Relaxed structures from a DFT study of Co substituting for Al at the (112)[1-10] symmetric tilt grain boundary in θ-CuAl2

They can include metastable forms and reference structures, such as a clean host or a free molecule. Learned potentials proposed many of the starting structures, and made any amorphous part.

A bicrystal and its third vector (Al91CoCu46), relaxed in r2SCAN:
138
Lattice="8.4873 4.8752 -0.0069 0 9.7504 -0.0098 -0.0058 -0.0243 24.0449" pbc="T T T"
Cu 2.195 10.503 0.038
Al 5.259 6.22 0.24
Cu 5.401 8.66 0.225
Al 5.382 11.356 0.304
Al 1.021 3.486 0.849
Al 1.051 8.449 1.089
Cu 3.241 2.319 1.649
Cu 3.24 7.193 1.64
Cu 7.339 7.253 1.553
Cu 7.448 12.105 1.569
Al 6.683 4.686 1.804
Al 3.845 9.626 1.835
Al 6.855 9.666 1.833
Al 3.94 4.656 1.851
Al 1.086 1.141 2.416
Al 1.136 5.883 2.395
Al 5.32 7.303 3.086
Al 5.349 12.136 3.08
Al 2.423 3.541 3.826
Cu 3.229 6.01 3.814
Cu 7.453 6.055 3.752
Al 2.446 8.412 3.828
Al 8.255 8.443 3.791
Cu 3.223 10.902 3.834
Cu 7.495 10.94 3.798
Al 8.26 13.344 3.779
Al 5.354 4.743 4.466
Al 5.353 9.624 4.462
Al 1.101 1.228 5.233
Al 1.125 6.103 5.238
Al 4.001 2.375 5.904
Cu 3.235 4.799 5.902
Cu 7.48 4.852 5.853
Al 3.999 7.245 5.894
Al 6.709 7.296 5.867
Cu 3.222 9.692 5.898
Cu 7.477 9.744 5.868
Al 6.718 12.18 5.884
Al 1.117 3.579 6.535
Al 1.089 8.461 6.568
Al 5.369 4.899 7.291
Al 5.346 9.78 7.281
Al 8.246 6.155 7.917
Cu 7.505 8.546 7.929
Cu 3.256 3.621 8.016
Al 2.467 6.039 7.979
Cu 3.195 8.467 7.967
Al 2.433 10.935 7.977
Al 8.286 11.046 7.952
Cu 7.482 13.437 7.989
Al 5.396 7.248 8.565
Al 5.382 12.133 8.623
Al 1.127 3.762 9.348
Al 1.107 8.647 9.474
Al 6.763 9.866 9.84
Al 3.997 9.636 9.945
Cu 3.284 7.168 10.039
Cu 3.178 2.329 10.087
Al 4.083 4.718 10.124
Al 7.117 4.999 10.085
Cu 7.463 7.444 10.147
Cu 7.413 12.227 10.204
Al 1.094 6.294 10.946
Al 1.132 1.299 11.034
Al 5.366 6.767 11.29
Al 5.171 11.483 11.353
Al 0.11 3.93 11.835
Co 0.237 8.932 11.812
Cu 6.191 3.957 12.002
Al 2.681 8.485 11.995
Cu 6.13 9.126 12.059
Al 3.101 3.253 12.329
Cu 3.199 6.078 12.32
Al 7.449 11.265 12.699
Al 7.522 6.101 12.837
Cu 1.026 2.562 13.614
Cu 1.071 7.287 13.56
Cu 5.293 7.363 13.623
Al 4.342 9.84 13.743
Al 1.538 9.903 13.727
Cu 5.205 12.203 13.675
Al 4.717 4.943 13.801
Al 1.746 4.962 13.891
Al 7.43 13.493 14.287
Al 7.348 8.714 14.359
Al 3.145 7.299 14.962
Al 3.122 2.428 15.076
Cu 1.012 8.532 15.741
Al 0.23 1.282 15.791
Cu 0.988 3.679 15.806
Cu 5.278 3.681 15.806
Al 0.179 6.159 15.774
Al 6.054 6.171 15.814
Cu 5.22 8.559 15.763
Al 5.98 11.005 15.78
Al 3.108 9.829 16.423
Al 3.143 4.993 16.456
Al 7.342 8.494 17.195
Al 7.385 13.353 17.179
Al 1.763 7.301 17.846
Cu 1.002 9.733 17.836
Al 1.785 2.422 17.854
Cu 0.999 4.872 17.851
Cu 5.26 4.88 17.881
Al 4.482 7.317 17.874
Cu 5.232 9.754 17.879
Al 4.486 12.195 17.875
Al 7.376 6.134 18.495
Al 7.36 10.998 18.505
Al 3.128 4.802 19.273
Al 3.118 9.676 19.259
Cu 0.996 1.185 19.927
Al 0.188 3.562 19.904
Cu 0.987 6.06 19.924
Al 0.207 8.45 19.914
Al 6.032 3.625 19.963
Cu 5.253 6.089 19.968
Al 6.019 8.512 19.971
Cu 5.246 10.955 19.978
Al 3.119 2.456 20.596
Al 3.125 7.334 20.59
Al 7.375 5.9 21.292
Al 7.383 10.873 21.315
Al 1.704 4.699 21.824
Al 1.75 9.618 21.836
Al 4.536 4.881 21.996
Cu 1.069 7.21 22.137
Cu 5.274 7.313 22.102
Al 4.616 9.792 22.085
Cu 5.268 12.219 22.096
Cu 1.058 2.3 22.197
Al 7.43 8.445 22.734
Al 7.346 13.196 22.995
Al 3.229 2.999 23.363
Al 3.129 7.949 23.371
Al 8.242 5.808 23.827
Al 8.471 10.703 23.848
Cu 2.51 5.483 23.956
